Relaxed crystal structures

Ba2Ni2PdO5 (I-4m2), relaxed in r2SCAN:
{"group": "I-4m2", "cell": {"a": 5.689, "c": 9.657}, "sites": [["Pd", "2a", 0, 0, 0], ["Ba", "4e", 0, 0, 0.3128], ["Ni", "4f", 0, 0.5, 0.0428], ["O", "2c", 0, 0.5, 0.25], ["O", "8g", 0.2502, 0.2502, 0]]}

Ba4MnFeTa2O12 (P42/mmc), relaxed in r2SCAN:
{"group": "P4_2/mmc", "cell": {"a": 8.115, "c": 8.154}, "sites": [["Ba", "8n", 0.2398, 0.2398, 0.25], ["Fe", "2a", 0, 0, 0], ["Mn", "2d", 0, 0.5, 0.5], ["Ta", "2c", 0, 0.5, 0], ["Ta", "2b", 0.5, 0.5, 0], ["O", "4j", 0.2587, 0, 0], ["O", "4l", 0.2554, 0, 0.5], ["O", "4m", 0.2511, 0.5, 0], ["O", "4k", 0.2613, 0.5, 0.5], ["O", "4i", 0, 0.5, 0.2396], ["O", "2e", 0, 0, 0.25], ["O", "2f", 0.5, 0.5, 0.25]]}

Ba4MnFeNbSbO12 (P42mc), relaxed in r2SCAN:
{"group": "P4_2mc", "cell": {"a": 8.068, "c": 8.253}, "sites": [["Ba", "8f", 0.2393, 0.2398, 0.25], ["Fe", "2a", 0, 0, 0.0004], ["Mn", "2c", 0, 0.5, 0.4983], ["Sb", "2c", 0, 0.5, -0.0022], ["Nb", "2b", 0.5, 0.5, 0.0096], ["O", "4d", 0.259, 0, -0.0014], ["O", "4d", 0.2532, 0, 0.4983], ["O", "4e", 0.2532, 0.5, 0.9964], ["O", "4e", 0.2575, 0.5, 0.4956], ["O", "2c", 0, 0.5, 0.2336], ["O", "2c", 0, 0.5, 0.7617], ["O", "2a", 0, 0, 0.248], ["O", "2b", 0.5, 0.5, 0.2432]]}

Ba4MnFeWSbO12 (P42mc), relaxed in r2SCAN:
{"group": "P4_2mc", "cell": {"a": 8.169, "c": 8.266}, "sites": [["Ba", "8f", 0.2331, 0.2345, 0.25], ["Fe", "2a", 0, 0, -0.0008], ["Mn", "2c", 0, 0.5, 0.4961], ["Sb", "2c", 0, 0.5, 0.996], ["W", "2b", 0.5, 0.5, 0.0164], ["O", "4d", 0.2447, 0, 0.997], ["O", "4d", 0.26, 0, 0.4969], ["O", "4e", 0.2625, 0.5, 0.9944], ["O", "4e", 0.2754, 0.5, 0.4792], ["O", "2c", 0, 0.5, 0.2304], ["O", "2c", 0, 0.5, 0.7607], ["O", "2a", 0, 0, 0.2473], ["O", "2b", 0.5, 0.5, 0.2354]]}

Ba4MnFeHfTaO11F (P42/mmc), relaxed in r2SCAN:
{"group": "P4_2/mmc", "cell": {"a": 8.215, "c": 8.067}, "sites": [["Ba", "8n", 0.2443, 0.2443, 0.25], ["Fe", "2a", 0, 0, 0], ["Mn", "2d", 0, 0.5, 0.5], ["Hf", "2c", 0, 0.5, 0], ["Ta", "2b", 0.5, 0.5, 0], ["O", "4j", 0.2426, 0, 0], ["O", "4l", 0.2474, 0, 0.5], ["O", "4m", 0.2559, 0.5, 0], ["O", "4k", 0.2629, 0.5, 0.5], ["O", "4i", 0, 0.5, 0.2595], ["F", "2e", 0, 0, 0.25], ["O", "2f", 0.5, 0.5, 0.25]]}

Ba2Sr2MnFeTa2O12 (P-4m2), relaxed in r2SCAN:
{"group": "P-4m2", "cell": {"a": 8.03, "c": 8.07}, "sites": [["Ba", "4h", 0.2401, 0.2401, 0], ["Sr", "4i", 0.2341, 0.2341, 0.5], ["Fe", "2e", 0, 0, 0.2538], ["Mn", "2g", 0, 0.5, 0.2538], ["Ta", "2g", 0, 0.5, 0.7442], ["Ta", "2f", 0.5, 0.5, 0.2541], ["O", "4j", 0.2536, 0, 0.2595], ["O", "4j", 0.2575, 0, 0.7411], ["O", "4k", 0.2593, 0.5, 0.2543], ["O", "4k", 0.2507, 0.5, 0.7432], ["O", "2g", 0, 0.5, 0.5054], ["O", "2g", 0, 0.5, 0.9874], ["O", "1a", 0, 0, 0], ["O", "1d", 0, 0, 0.5], ["O", "1b", 0.5, 0.5, 0], ["O", "1c", 0.5, 0.5, 0.5]]}

Ba2Sr2MnFeWSbO12 (P42), relaxed in r2SCAN:
{"group": "P4_2", "cell": {"a": 8.075, "c": 8.188}, "sites": [["Ba", "4d", 0.2377, 0.2364, 0.25], ["Sr", "4d", 0.2179, 0.771, 0.252], ["Fe", "2a", 0, 0, 0.9996], ["Mn", "2c", 0, 0.5, 0.497], ["Sb", "2c", 0, 0.5, 0.9959], ["W", "2b", 0.5, 0.5, 0.0144], ["O", "4d", 0.2456, -0.0128, 0.9995], ["O", "4d", 0.2583, -0.016, 0.4945], ["O", "4d", 0.2605, 0.5219, 0.9998], ["O", "4d", 0.2753, 0.5217, 0.4712], ["O", "2c", 0, 0.5, 0.232], ["O", "2c", 0, 0.5, 0.7591], ["O", "2a", 0, 0, 0.2483], ["O", "2b", 0.5, 0.5, 0.2357]]}

Ba2Sr2MnFeTa2O12 (C2/m), relaxed in r2SCAN:
{"group": "C2/m", "cell": {"a": 9.929, "b": 5.727, "c": 18.807, "beta": 90.16}, "sites": [["Ba", "4i", 0.0041, 0, 0.1855], ["Ba", "4i", 0.3341, 0, 0.4487], ["Sr", "4i", 0.3323, 0, 0.0588], ["Sr", "4i", 0.3338, 0, 0.6615], ["Mn", "2a", 0, 0, 0], ["Mn", "2c", 0, 0, 0.5], ["Fe", "4i", 0.0051, 0, 0.3657], ["Ta", "4i", 0.3293, 0, 0.8777], ["Ta", "4i", 0.3373, 0, 0.2516], ["O", "4i", 0.1496, 0, 0.5653], ["O", "4i", 0.16, 0, 0.9267], ["O", "4i", 0.183, 0, 0.3137], ["O", "4i", 0.4906, 0, 0.1775], ["O", "8j", 0.0688, 0.2579, 0.6947], ["O", "8j", 0.0781, 0.2283, 0.4385], ["O", "8j", 0.1037, 0.2586, 0.0609], ["O", "8j", 0.2473, 0.2488, 0.1908]]}
